Relaxed crystal structures

V2SiO5 (Fddd), relaxed in r2SCANh:
{"group": "Fddd", "origin": 2, "cell": {"a": 7.475, "b": 7.655, "c": 12.421}, "sites": [["V", "16c", 0, 0, 0], ["Si", "8b", 0.125, 0.125, 0.625], ["O", "8a", 0.125, 0.125, 0.125], ["O", "32h", 0.003, 0.0005, 0.3041]]}
